Relaxed point defects in In3SeS2 (Cmcm)

Each is one defect in a periodic cell, named by the atoms that it adds and removes. Nearby atoms may have rearranged, and its site needn't be the most stable one. Unless it was free, the lattice is the bulk crystal's, which may come from another functional.

One interstitial Se atom (In36S24Se13, charge +3, atomic moments summing to 0.6 μB), loosely relaxed in r2SCAN+rVV10:
73
Lattice="5.8768 -10.1727 0 5.8768 10.1727 0 0 0 16.5743" pbc="T T T"
S 8.135 -2.116 0.983
Se 5.685 -5.731 1.177
In 5.892 -1.125 1.168
Se 5.913 1.415 1.343
Se 5.869 7.974 1.438
S 3.827 -2.354 1.512
S 1.968 1.165 1.466
S 9.797 1.155 1.573
S 3.999 4.532 1.572
S 7.994 4.646 1.683
In 7.777 -4.421 1.902
In 5.907 -7.889 2.635
In 9.705 -1.095 2.706
In 2.007 -1.042 2.67
In 3.832 2.276 2.709
In 7.947 2.386 2.728
In 5.966 5.681 2.702
In 4.182 -4.447 3.033
Se 6.693 -3.323 4.004
In 5.852 -7.937 5.444
In 9.686 -1.085 5.511
In 1.906 -1.045 5.452
In 3.779 2.267 5.472
In 7.902 2.286 5.492
In 5.847 5.715 5.458
In 7.695 -4.35 6.102
S 4.029 -2.365 6.176
S 3.869 4.555 6.574
S 1.914 1.133 6.693
S 9.8 1.159 6.671
Se 5.867 7.972 6.795
Se 5.829 1.402 6.902
S 7.549 4.42 6.853
Se 5.941 -5.899 7.164
S 8.106 -2.152 7.203
In 5.876 -1.105 7.211
In 3.751 -4.571 7.253
Se 5.818 5.614 9.713
Se 5.846 -8.01 9.788
S 7.81 -4.569 9.838
S 1.936 -1.183 9.766
S 3.855 2.219 9.819
S 7.834 2.212 9.819
S 3.858 -4.552 9.88
Se 5.812 -1.191 9.924
S 9.794 -1.148 9.891
In 5.912 -5.71 11.032
In 7.962 -2.377 11.047
In 1.986 1.025 11.029
In 5.84 1.269 11.013
In 3.849 4.442 11.021
In 7.741 4.417 11.032
In 5.878 7.911 11.016
In 3.697 -2.304 11.095
In 9.714 1.074 11.074
In 5.844 -5.654 13.816
In 7.96 -2.34 13.823
In 2.001 1.038 13.804
In 9.741 1.106 13.815
In 5.864 1.272 13.801
In 3.869 4.453 13.818
In 7.841 4.456 13.834
In 5.907 7.914 13.801
In 3.748 -2.378 13.865
Se 5.841 -1.148 14.922
S 9.838 -1.14 14.931
S 3.89 -4.584 14.993
S 7.813 -4.566 14.974
S 1.935 -1.163 15.045
S 3.881 2.225 14.993
S 7.83 2.232 15.015
Se 5.889 -7.965 15.055
Se 5.854 5.613 15.097

One interstitial S atom (In36S25Se12, charge +2), loosely relaxed in r2SCAN+rVV10:
73
Lattice="5.8768 -10.1727 0 5.8768 10.1727 0 0 0 16.5743" pbc="T T T"
S 2.223 1.242 1.03
Se 5.692 7.805 1.227
Se 5.953 1.145 1.431
S 7.781 -2.31 1.497
S 9.754 1.07 1.531
S 7.853 4.523 1.514
S 3.971 -2.316 1.592
S 3.944 4.534 1.568
Se 5.903 -5.744 1.654
In 1.902 -1.05 1.96
In 6.064 -8.248 2.27
In 3.908 2.259 2.645
In 9.718 -1.181 2.689
In 5.919 -1.147 2.73
In 7.904 2.32 2.74
In 5.915 5.624 2.7
In 3.825 -4.551 2.785
In 7.938 -4.476 2.763
S 0.923 0.073 4.022
In 3.843 2.347 5.447
In 3.775 -4.458 5.536
In 7.923 -4.399 5.53
In 5.9 -1.08 5.5
In 9.749 -1.083 5.453
In 7.862 2.393 5.523
In 5.895 5.671 5.503
In 1.804 -0.877 6.238
S 3.866 -2.158 6.588
S 7.812 -2.18 6.712
S 3.938 4.568 6.652
S 9.656 1.1 6.76
Se 5.854 1.222 6.758
S 7.799 4.582 6.763
Se 5.856 -5.31 6.914
Se 5.672 7.882 6.957
In 5.836 -7.836 7.219
S 2.223 1.362 7.161
Se 5.896 -1.141 9.716
S 3.922 -4.518 9.84
S 7.878 -4.526 9.816
S 1.97 -1.139 9.814
S 9.811 -1.139 9.84
S 7.862 2.261 9.81
Se 5.917 5.635 9.759
Se 5.868 -7.904 9.936
S 3.971 2.284 9.886
In 3.902 -2.279 11.005
In 7.888 -2.294 11.007
In 2.126 1.056 11.04
In 5.928 1.161 11.012
In 3.907 4.525 11.044
In 7.908 4.476 11.037
In 5.891 7.945 11.023
In 5.908 -5.461 11.056
In 9.647 1.04 11.066
In 5.92 -5.578 13.838
In 3.914 -2.304 13.803
In 7.891 -2.31 13.808
In 2.05 1.092 13.821
In 9.752 1.082 13.836
In 5.944 1.153 13.793
In 3.902 4.512 13.811
In 7.93 4.463 13.817
In 5.898 7.932 13.807
S 3.982 2.257 14.925
Se 5.898 -7.924 15.031
S 3.948 -4.529 14.999
S 7.875 -4.53 15.021
S 1.987 -1.153 14.978
S 9.812 -1.156 14.973
S 7.867 2.241 15.016
Se 5.898 -1.148 15.081
Se 5.926 5.62 15.062

One interstitial S atom (In36S25Se12, charge +4), relaxed in r2SCAN+rVV10:
73
Lattice="5.8768 -10.1727 0 5.8768 10.1727 0 0 0 16.5743" pbc="T T T"
Se 5.888 -5.836 1.016
S 8.176 -2.103 1.061
In 5.986 -0.992 1.061
Se 5.977 1.538 1.332
S 3.871 -2.183 1.422
Se 5.932 7.992 1.432
S 2.007 1.179 1.505
S 9.838 1.185 1.581
S 4.077 4.571 1.653
In 7.84 -4.405 1.915
S 8.113 4.711 1.975
In 4.396 -4.345 2.509
In 5.948 -7.891 2.684
In 9.791 -1.06 2.718
In 2.014 -1.006 2.738
In 3.881 2.284 2.742
In 8.002 2.329 2.832
In 5.974 5.791 2.835
S 6.457 -3.589 3.889
In 5.817 -7.945 5.494
In 1.891 -1.062 5.518
In 9.702 -1.081 5.517
In 3.756 2.27 5.491
In 7.868 2.246 5.581
In 5.783 5.738 5.564
In 7.513 -4.366 5.998
S 3.985 -2.429 6.166
S 3.728 4.592 6.512
S 1.893 1.137 6.713
S 9.786 1.127 6.723
S 7.492 4.404 6.882
Se 5.837 7.999 6.87
Se 5.777 1.404 6.959
S 8.002 -2.186 7.051
Se 5.855 -5.898 7.182
In 5.789 -1.111 7.213
In 3.664 -4.563 7.384
Se 5.814 5.603 9.728
Se 5.843 -8.022 9.786
S 7.801 -4.59 9.814
S 1.935 -1.2 9.756
S 9.774 -1.168 9.837
S 3.845 2.221 9.798
S 7.824 2.218 9.802
S 3.844 -4.55 9.946
Se 5.803 -1.206 9.913
In 5.927 -5.728 11.037
In 7.963 -2.401 11.017
In 1.992 1.013 11.008
In 9.693 1.048 11.035
In 5.829 1.267 10.981
In 3.834 4.432 11.02
In 5.857 7.916 11.003
In 3.688 -2.279 11.127
In 7.719 4.398 11.064
In 5.861 -5.666 13.814
In 7.99 -2.36 13.79
In 2.018 1.021 13.778
In 9.728 1.072 13.776
In 5.873 1.289 13.767
In 3.885 4.441 13.818
In 5.9 7.908 13.794
In 3.751 -2.381 13.893
In 7.839 4.447 13.856
S 9.833 -1.152 14.938
Se 5.879 -1.139 14.889
Se 5.883 -8.003 15.003
S 3.902 -4.598 15.002
S 7.831 -4.566 14.972
S 1.926 -1.166 15.04
S 3.889 2.208 14.987
S 7.843 2.211 15.005
Se 5.858 5.614 15.113

One interstitial S atom (In36S25Se12, charge -2), relaxed in r2SCAN+rVV10:
73
Lattice="5.8768 -10.1727 0 5.8768 10.1727 0 0 0 16.5743" pbc="T T T"
Se 5.926 1.111 1.346
Se 5.842 -5.614 1.405
S 9.723 1.112 1.443
S 7.835 -2.189 1.46
S 1.964 1.094 1.489
S 3.955 4.554 1.508
Se 5.861 7.938 1.524
S 3.926 -2.241 1.618
S 7.841 4.517 1.617
In 5.836 -7.988 2.731
In 7.888 -4.446 2.729
In 5.923 -1.133 2.732
In 9.695 -1.057 2.735
In 7.867 2.235 2.731
In 3.914 2.268 2.733
In 3.916 -4.507 2.753
In 2.002 -1.051 2.752
In 5.847 5.596 2.752
S 7.786 -6.793 4.14
In 3.914 -4.507 5.536
In 7.884 -4.449 5.546
In 2.001 -1.05 5.532
In 3.905 2.268 5.549
In 5.844 5.596 5.53
In 5.826 -7.994 5.559
In 5.916 -1.131 5.554
In 9.69 -1.059 5.555
In 7.865 2.234 5.554
S 3.923 -2.24 6.67
S 7.837 4.517 6.667
S 7.826 -2.192 6.823
S 1.959 1.092 6.798
S 9.717 1.108 6.85
S 3.951 4.553 6.771
Se 5.861 7.937 6.76
Se 5.841 -5.616 6.88
Se 5.918 1.116 6.934
Se 5.888 5.635 9.749
Se 5.888 -7.93 9.755
Se 5.877 -1.153 9.759
S 3.915 -4.528 9.873
S 7.843 -4.535 9.88
S 1.965 -1.151 9.866
S 9.804 -1.141 9.878
S 3.919 2.248 9.877
S 7.844 2.253 9.885
In 5.875 -5.623 11.031
In 3.884 -2.292 11.04
In 7.878 -2.29 11.036
In 2 1.087 11.034
In 9.769 1.101 11.037
In 5.882 1.154 11.032
In 3.894 4.491 11.035
In 7.877 4.495 11.039
In 5.886 7.935 11.034
In 5.879 -5.619 13.829
In 3.887 -2.293 13.823
In 7.873 -2.289 13.825
In 1.996 1.088 13.827
In 9.769 1.096 13.826
In 5.883 1.157 13.826
In 3.894 4.491 13.826
In 7.873 4.497 13.819
In 5.887 7.937 13.823
S 3.914 -4.532 14.986
S 7.847 -4.533 14.983
S 1.966 -1.151 14.993
S 9.802 -1.148 14.983
S 3.918 2.247 14.982
S 7.846 2.255 14.975
Se 5.884 -7.926 15.104
Se 5.876 -1.146 15.105
Se 5.885 5.64 15.11

One interstitial S atom (In36S25Se12, charge +1, atomic moments summing to 0.6 μB), relaxed in r2SCAN+rVV10:
73
Lattice="5.8768 -10.1727 0 5.8768 10.1727 0 0 0 16.5743" pbc="T T T"
S 2.007 1.38 1.172
Se 5.684 7.828 1.211
Se 5.923 1.184 1.443
Se 5.87 -5.625 1.469
S 3.965 -2.249 1.492
S 7.816 -2.197 1.507
S 7.825 4.554 1.531
S 3.932 4.568 1.571
S 9.898 1.182 1.659
In 1.894 -0.986 1.903
In 3.84 2.279 2.633
In 3.866 -4.483 2.678
In 7.863 -4.432 2.662
In 5.884 -1.118 2.711
In 9.774 -1.097 2.699
In 7.923 2.326 2.715
In 5.891 5.666 2.715
In 6.063 -7.984 2.85
S 1.136 -0.213 4.127
In 3.803 -4.498 5.45
In 7.908 -4.445 5.441
In 3.809 2.28 5.43
In 5.89 -1.126 5.492
In 9.802 -1.138 5.464
In 7.851 2.343 5.495
In 5.878 5.649 5.517
In 1.888 -1.064 6.306
S 3.902 4.522 6.616
S 3.97 -2.288 6.694
S 7.822 -2.235 6.666
S 7.824 4.553 6.713
S 9.644 1.053 6.768
Se 5.844 1.183 6.751
Se 5.863 -5.389 6.856
In 5.884 -7.926 6.99
Se 5.66 7.812 7.035
S 2.245 1.255 7.176
Se 5.897 -1.135 9.726
Se 5.869 -7.906 9.844
S 3.917 -4.518 9.844
S 7.884 -4.52 9.82
S 1.974 -1.142 9.84
S 7.855 2.26 9.808
Se 5.914 5.625 9.772
S 9.813 -1.142 9.853
S 3.97 2.28 9.89
In 5.908 -5.499 11.025
In 3.909 -2.282 11.016
In 7.887 -2.291 11.014
In 2.088 1.082 11.029
In 9.681 1.065 11.041
In 5.928 1.166 11.023
In 7.909 4.469 11.04
In 5.891 7.938 11.033
In 3.902 4.517 11.052
In 5.907 -5.586 13.814
In 3.908 -2.285 13.808
In 7.89 -2.297 13.809
In 2.022 1.119 13.818
In 9.757 1.107 13.817
In 5.926 1.168 13.807
In 3.895 4.511 13.823
In 7.916 4.467 13.818
In 5.889 7.94 13.819
S 3.957 2.259 14.947
Se 5.883 -7.908 15.045
S 3.94 -4.519 14.978
S 7.858 -4.522 15.004
S 1.979 -1.13 14.975
S 9.806 -1.13 14.966
S 7.864 2.246 15.014
Se 5.899 -1.138 15.08
Se 5.918 5.625 15.072

One interstitial S atom (In36S25Se12, charge +3, atomic moments summing to 0.6 μB), loosely relaxed in r2SCAN+rVV10:
73
Lattice="5.8768 -10.1727 0 5.8768 10.1727 0 0 0 16.5743" pbc="T T T"
S 8.138 -2.118 1.015
Se 5.688 -5.713 1.203
In 5.909 -1.1 1.172
Se 5.93 1.44 1.337
Se 5.877 7.978 1.437
S 1.979 1.173 1.465
S 3.863 -2.344 1.558
S 9.806 1.158 1.579
S 4.006 4.548 1.596
S 8.042 4.678 1.741
In 7.78 -4.417 1.935
In 5.918 -7.885 2.639
In 9.721 -1.089 2.716
In 2.011 -1.034 2.669
In 3.844 2.28 2.71
In 7.963 2.399 2.738
In 5.985 5.693 2.717
In 4.258 -4.404 3.105
S 6.743 -3.428 3.975
In 5.851 -7.947 5.447
In 1.906 -1.053 5.449
In 9.694 -1.084 5.517
In 3.777 2.267 5.472
In 7.899 2.278 5.499
In 5.842 5.716 5.469
In 7.665 -4.345 6.021
S 4.043 -2.398 6.11
S 3.839 4.567 6.547
S 1.916 1.125 6.694
S 9.8 1.156 6.681
Se 5.87 7.974 6.806
Se 5.824 1.398 6.909
S 7.542 4.413 6.86
Se 5.947 -5.891 7.146
In 3.749 -4.58 7.245
S 8.081 -2.172 7.161
In 5.857 -1.116 7.182
Se 5.806 5.61 9.714
Se 5.836 -8.009 9.78
S 7.8 -4.572 9.834
S 1.926 -1.182 9.771
S 3.845 2.219 9.816
S 7.82 2.207 9.816
S 3.852 -4.548 9.873
Se 5.804 -1.198 9.904
S 9.781 -1.151 9.881
In 5.902 -5.71 11.029
In 7.95 -2.38 11.04
In 1.974 1.029 11.028
In 5.825 1.257 11.005
In 3.836 4.44 11.022
In 7.735 4.414 11.025
In 5.863 7.91 11.015
In 3.694 -2.301 11.094
In 9.705 1.071 11.066
In 5.838 -5.65 13.816
In 7.953 -2.343 13.819
In 1.992 1.04 13.805
In 9.739 1.102 13.811
In 5.86 1.266 13.794
In 3.868 4.454 13.818
In 7.836 4.46 13.829
In 5.9 7.912 13.802
In 3.748 -2.378 13.868
Se 5.84 -1.147 14.932
S 9.83 -1.144 14.933
S 3.882 -4.584 14.997
S 7.81 -4.566 14.976
S 1.932 -1.164 15.043
S 3.879 2.223 14.988
S 7.826 2.233 15.004
Se 5.88 -7.961 15.057
Se 5.852 5.614 15.102

In in place of one Se atom (In37S24Se11, charge +1), relaxed in r2SCAN+rVV10:
72
Lattice="5.8768 -10.1727 0 5.8768 10.1727 0 0 0 16.5743" pbc="T T T"
In 6.56 -5.324 0.356
Se 5.6 1.031 1.485
Se 5.747 7.893 1.456
S 7.708 -2.333 1.644
S 9.58 1.111 1.572
S 7.674 4.414 1.579
S 3.751 4.54 1.63
S 3.822 -2.538 1.653
S 1.602 1.268 1.686
In 1.885 -1.133 2.696
In 7.613 2.179 2.747
In 5.443 -7.65 2.798
In 3.909 -4.932 2.765
In 5.68 -1.277 2.782
In 9.671 -1.089 2.763
In 3.644 2.261 2.768
In 5.819 5.597 2.761
In 7.935 -4.409 3.034
In 3.67 -4.537 5.544
In 1.881 -1.133 5.505
In 7.698 2.214 5.543
In 5.686 -8.027 5.575
In 5.701 -1.225 5.567
In 9.623 -1.144 5.554
In 3.714 2.236 5.552
In 5.75 5.57 5.553
In 7.662 -4.589 5.826
S 3.748 -2.296 6.739
S 7.694 -2.272 6.742
S 1.806 1.081 6.719
S 7.653 4.436 6.746
Se 5.7 1.081 6.828
S 9.593 1.065 6.757
S 3.809 4.467 6.753
Se 5.761 7.89 6.8
Se 5.638 -5.722 6.927
Se 6.006 -7.964 9.701
S 3.965 -4.454 9.808
S 8.016 -4.462 9.795
Se 5.964 -1.1 9.751
Se 6.034 5.696 9.762
S 2.086 -1.108 9.908
S 9.944 -1.075 9.855
S 4.036 2.263 9.858
S 7.951 2.294 9.908
In 5.987 -5.576 10.748
In 8.003 -2.219 10.96
In 9.884 1.147 11.047
In 4.031 4.515 10.969
In 4.001 -2.26 11.064
In 2.124 1.135 11.05
In 5.989 1.192 11.055
In 8.003 4.535 11.072
In 5.994 7.99 11.061
In 5.972 -5.617 13.501
In 8.024 -2.128 13.74
In 4.128 4.484 13.746
In 2.172 1.137 13.846
In 9.872 1.16 13.847
In 4.038 -2.239 13.866
In 6.006 1.207 13.857
In 8.022 4.529 13.881
In 6.016 8.003 13.854
S 7.96 -4.493 14.696
S 4.189 -4.54 14.982
S 2.106 -1.093 15.039
S 9.927 -1.076 15.019
S 4.054 2.316 15.031
S 7.965 2.291 15.038
Se 6.035 -7.779 15.061
Se 6.042 -1.105 15.137
Se 6.011 5.686 15.135

In in place of one Se atom (In37S24Se11, charge +3), relaxed in r2SCAN+rVV10:
72
Lattice="5.8768 -10.1727 0 5.8768 10.1727 0 0 0 16.5743" pbc="T T T"
In 5.856 -5.479 0.306
Se 5.872 1.153 1.439
Se 5.88 7.946 1.383
S 3.953 -2.291 1.535
S 7.815 -2.294 1.543
S 1.936 1.208 1.53
S 9.821 1.203 1.527
S 3.862 4.556 1.542
S 7.891 4.551 1.53
In 1.993 -1.087 2.671
In 5.882 -1.14 2.742
In 9.772 -1.083 2.675
In 3.891 2.308 2.733
In 7.861 2.304 2.722
In 5.884 5.651 2.675
In 5.877 -8.123 2.869
In 3.752 -4.407 2.862
In 8.031 -4.388 2.891
In 1.987 -1.102 5.48
In 5.879 -1.134 5.529
In 9.773 -1.095 5.483
In 3.908 2.289 5.519
In 7.84 2.288 5.509
In 5.881 5.647 5.483
In 5.872 -7.938 5.683
In 3.886 -4.492 5.674
In 7.87 -4.486 5.696
S 3.91 -2.216 6.684
S 7.853 -2.207 6.693
S 1.992 1.128 6.679
S 9.754 1.131 6.682
S 3.959 4.532 6.689
S 7.803 4.527 6.684
Se 5.877 1.148 6.831
Se 5.88 7.937 6.78
Se 5.875 -5.635 6.903
Se 5.874 -8.023 9.726
S 3.837 -4.512 9.814
S 7.912 -4.513 9.811
Se 5.878 -1.157 9.814
Se 5.865 5.627 9.819
S 1.957 -1.155 9.933
S 9.79 -1.156 9.926
S 3.912 2.247 9.92
S 7.828 2.237 9.912
In 5.876 -5.622 10.733
In 3.878 -2.314 11.067
In 7.875 -2.319 11.066
In 2 1.088 11.077
In 9.747 1.087 11.068
In 5.871 1.155 11.082
In 3.868 4.479 11.086
In 7.87 4.476 11.067
In 5.872 7.934 11.096
In 5.862 -5.681 13.484
In 3.901 -2.263 13.869
In 7.849 -2.262 13.872
In 2.042 1.083 13.877
In 9.697 1.076 13.867
In 5.867 1.153 13.88
In 3.895 4.44 13.899
In 7.839 4.441 13.877
In 5.876 7.951 13.884
S 4.041 -4.61 14.971
S 7.678 -4.616 14.979
Se 5.864 -7.833 15.076
S 1.972 -1.148 15.061
S 9.778 -1.147 15.064
S 3.916 2.231 15.092
S 7.825 2.233 15.076
Se 5.872 -1.147 15.183
Se 5.873 5.631 15.173

In in place of one Se atom (In37S24Se11, charge -1), loosely relaxed in r2SCAN+rVV10:
72
Lattice="5.8768 -10.1727 0 5.8768 10.1727 0 0 0 16.5743" pbc="T T T"
In 5.857 -5.301 0.531
Se 5.855 0.972 1.516
Se 5.87 7.904 1.528
S 7.672 4.442 1.603
S 4.067 4.451 1.594
S 3.911 -2.462 1.716
S 7.856 -2.413 1.687
S 1.851 1.222 1.697
S 9.869 1.209 1.696
In 3.912 -4.935 2.73
In 7.811 -4.882 2.684
In 5.881 -1.34 2.81
In 2.001 -1.098 2.762
In 9.74 -1.091 2.77
In 3.898 2.234 2.76
In 7.824 2.216 2.761
In 5.841 -7.5 2.91
In 5.865 5.613 2.866
In 3.856 -4.525 5.534
In 7.925 -4.496 5.498
In 5.881 -1.219 5.592
In 2.015 -1.088 5.554
In 9.736 -1.08 5.562
In 3.886 2.283 5.558
In 7.857 2.276 5.561
In 5.875 5.596 5.642
In 5.877 -7.943 5.668
S 3.894 -2.27 6.747
S 7.86 -2.262 6.762
S 2.002 1.121 6.783
Se 5.869 1.107 6.837
S 9.748 1.134 6.79
S 3.925 4.488 6.79
S 7.829 4.485 6.79
Se 5.878 7.949 6.836
Se 5.898 -5.586 6.879
Se 5.875 -7.944 9.708
Se 5.885 -1.125 9.701
Se 5.879 5.687 9.727
S 3.868 -4.49 9.81
S 7.892 -4.485 9.81
S 1.935 -1.102 9.857
S 9.818 -1.1 9.867
S 3.921 2.247 9.852
S 7.842 2.249 9.85
In 5.882 -5.583 10.828
In 7.88 -2.251 10.988
In 3.879 -2.247 10.973
In 1.993 1.128 11.032
In 9.762 1.13 11.041
In 5.883 1.16 11.02
In 3.905 4.497 10.989
In 7.852 4.498 10.991
In 5.879 7.967 11.046
In 5.872 -5.58 13.597
In 3.862 -2.211 13.756
In 7.885 -2.218 13.774
In 2.002 1.146 13.832
In 9.753 1.15 13.842
In 5.877 1.171 13.821
In 3.932 4.501 13.773
In 7.822 4.506 13.775
In 5.875 7.98 13.841
S 3.921 -4.496 14.835
S 7.828 -4.512 14.839
S 1.964 -1.094 14.997
S 9.788 -1.094 15.002
S 3.928 2.282 14.99
S 7.822 2.285 14.992
Se 5.882 -7.79 15.086
Se 5.871 -1.141 15.093
Se 5.874 5.669 15.114

In in place of one Se atom (In37S24Se11, charge -3), loosely relaxed in r2SCAN+rVV10:
72
Lattice="5.8768 -10.1727 0 5.8768 10.1727 0 0 0 16.5743" pbc="T T T"
In 5.8 -5.614 0.749
S 3.854 -2.177 1.63
S 7.869 -2.186 1.614
S 1.97 1.099 1.623
S 9.773 1.104 1.644
Se 5.878 1.156 1.561
S 3.985 4.528 1.619
S 7.746 4.541 1.636
Se 5.862 7.927 1.618
In 7.669 -4.635 2.549
In 4.026 -4.602 2.621
In 5.874 -7.676 2.684
In 5.869 -1.2 2.75
In 9.717 -1.074 2.848
In 3.831 2.308 2.764
In 7.911 2.319 2.777
In 1.997 -1.064 2.853
In 5.854 5.594 2.86
In 7.881 -4.491 5.393
In 5.865 -8.068 5.498
In 3.831 -4.489 5.452
In 5.863 -1.2 5.545
In 2.021 -1.093 5.627
In 9.701 -1.094 5.624
In 3.823 2.292 5.563
In 7.905 2.302 5.573
In 5.857 5.578 5.63
Se 5.87 -5.661 6.728
S 3.93 -2.268 6.775
S 7.793 -2.288 6.759
S 1.987 1.117 6.834
Se 5.865 1.14 6.786
S 9.742 1.118 6.833
S 3.867 4.513 6.764
S 7.833 4.512 6.793
Se 5.86 7.923 6.859
Se 5.894 -1.139 9.693
Se 5.889 -7.956 9.751
S 1.943 -1.164 9.836
S 3.947 2.273 9.776
S 7.855 2.266 9.801
Se 5.896 5.646 9.758
S 3.92 -4.529 9.853
S 7.856 -4.523 9.854
S 9.825 -1.14 9.866
In 5.889 -5.638 10.957
In 3.895 -2.264 10.991
In 7.878 -2.267 11.003
In 2.068 1.087 11.006
In 9.735 1.104 11.047
In 5.89 1.174 10.972
In 3.899 4.473 11.008
In 7.884 4.472 11.027
In 5.887 7.942 11.053
In 5.896 -5.601 13.743
In 3.856 -2.282 13.776
In 7.898 -2.253 13.789
In 1.861 1.089 13.799
In 9.905 1.117 13.845
In 5.883 1.171 13.77
In 3.901 4.476 13.8
In 7.893 4.495 13.824
In 5.878 7.93 13.844
S 7.851 -4.511 14.933
S 3.888 2.22 14.915
S 7.864 2.228 14.936
S 3.96 -4.522 14.977
S 1.963 -1.153 14.98
S 9.803 -1.142 15
Se 5.872 -1.135 15.051
Se 5.881 5.616 15.119
Se 5.902 -7.755 15.262

In in place of one Se atom (In37S24Se11, charge +2, atomic moments summing to 0.5 μB), relaxed in r2SCAN+rVV10:
72
Lattice="5.8768 -10.1727 0 5.8768 10.1727 0 0 0 16.5743" pbc="T T T"
In 6.072 -5.222 0.291
Se 5.877 7.934 1.424
Se 5.814 1.106 1.461
S 3.945 -2.417 1.641
S 7.815 -2.308 1.597
S 1.831 1.248 1.635
S 9.788 1.183 1.572
S 3.851 4.549 1.588
S 7.864 4.511 1.579
In 1.991 -1.096 2.705
In 9.781 -1.08 2.72
In 7.814 2.262 2.733
In 5.893 5.636 2.716
In 5.85 -1.188 2.771
In 3.843 2.291 2.755
In 5.748 -7.852 2.886
In 3.908 -4.663 2.895
In 7.984 -4.428 2.933
In 1.994 -1.102 5.508
In 9.758 -1.106 5.52
In 3.887 2.275 5.543
In 7.831 2.27 5.525
In 5.876 5.633 5.517
In 5.862 -1.153 5.558
In 5.852 -7.969 5.698
In 3.845 -4.502 5.699
In 7.826 -4.521 5.745
S 3.898 -2.224 6.733
S 7.837 -2.23 6.722
S 1.983 1.115 6.727
S 9.725 1.109 6.731
S 3.942 4.52 6.716
S 7.772 4.493 6.736
Se 5.862 1.136 6.847
Se 5.878 7.932 6.802
Se 5.837 -5.66 6.955
Se 5.876 -8.02 9.704
S 3.845 -4.507 9.796
S 7.91 -4.503 9.798
Se 5.864 -1.149 9.756
Se 5.889 5.638 9.768
S 1.952 -1.149 9.905
S 9.809 -1.132 9.874
S 3.915 2.231 9.872
S 7.836 2.241 9.903
In 5.876 -5.624 10.724
In 3.878 -2.303 11.034
In 7.878 -2.278 10.998
In 3.895 4.472 11.013
In 7.875 4.485 11.047
In 2 1.093 11.055
In 5.871 1.148 11.053
In 9.758 1.092 11.061
In 5.867 7.935 11.063
In 5.867 -5.68 13.474
In 3.905 -2.256 13.832
In 7.877 -2.202 13.786
In 3.966 4.436 13.805
In 2.038 1.102 13.856
In 9.741 1.112 13.863
In 5.876 1.157 13.855
In 7.865 4.462 13.857
In 5.882 7.95 13.857
S 7.779 -4.563 14.798
S 4.053 -4.579 14.933
S 1.977 -1.139 15.028
S 9.794 -1.128 15.031
S 7.831 2.245 15.046
Se 5.897 -7.81 15.079
Se 5.891 -1.149 15.148
S 3.93 2.252 15.053
Se 5.889 5.633 15.147

In in place of one Se atom (In37S24Se11, charge -2, atomic moments summing to 0.6 μB), loosely relaxed in r2SCAN+rVV10:
72
Lattice="5.8768 -10.1727 0 5.8768 10.1727 0 0 0 16.5743" pbc="T T T"
In 5.838 -5.499 0.64
Se 5.87 1.047 1.533
S 4.031 4.481 1.613
S 7.718 4.485 1.625
Se 5.864 7.909 1.572
S 3.875 -2.321 1.68
S 7.87 -2.308 1.656
S 1.914 1.157 1.655
S 9.832 1.159 1.666
In 7.741 -4.775 2.632
In 3.984 -4.784 2.692
In 5.866 -7.582 2.792
In 5.878 -1.286 2.781
In 1.997 -1.084 2.802
In 9.728 -1.082 2.804
In 3.876 2.26 2.761
In 7.866 2.258 2.763
In 5.865 5.6 2.866
In 3.841 -4.513 5.511
In 7.917 -4.496 5.46
In 5.871 -7.993 5.578
In 5.87 -1.219 5.571
In 2.014 -1.1 5.585
In 9.722 -1.097 5.588
In 3.858 2.276 5.56
In 7.88 2.28 5.562
In 5.87 5.575 5.641
Se 5.891 -5.625 6.813
S 3.908 -2.271 6.769
S 7.829 -2.274 6.767
S 1.987 1.115 6.799
Se 5.871 1.114 6.812
S 9.753 1.122 6.801
S 3.904 4.484 6.787
S 7.828 4.485 6.802
Se 5.87 7.927 6.848
Se 5.875 -7.932 9.725
Se 5.887 -1.122 9.693
Se 5.883 5.678 9.739
S 3.891 -4.505 9.833
S 7.868 -4.5 9.828
S 1.94 -1.123 9.843
S 3.925 2.261 9.816
S 7.847 2.261 9.825
S 9.812 -1.113 9.861
In 5.882 -5.599 10.908
In 7.874 -2.256 10.995
In 3.888 -2.249 10.978
In 2.016 1.117 11.011
In 9.749 1.123 11.037
In 5.883 1.173 10.994
In 3.897 4.493 10.993
In 7.86 4.493 11.006
In 5.879 7.968 11.044
In 5.883 -5.582 13.689
In 3.856 -2.235 13.765
In 7.892 -2.23 13.784
In 1.966 1.121 13.808
In 9.795 1.132 13.835
In 5.883 1.178 13.794
In 3.911 4.505 13.783
In 7.853 4.516 13.797
In 5.876 7.964 13.839
S 3.933 -4.496 14.908
S 7.839 -4.501 14.899
S 1.961 -1.112 14.99
S 9.796 -1.111 15.002
S 3.92 2.268 14.955
S 7.834 2.274 14.969
Se 5.89 -7.809 15.131
Se 5.87 -1.13 15.073
Se 5.873 5.655 15.116
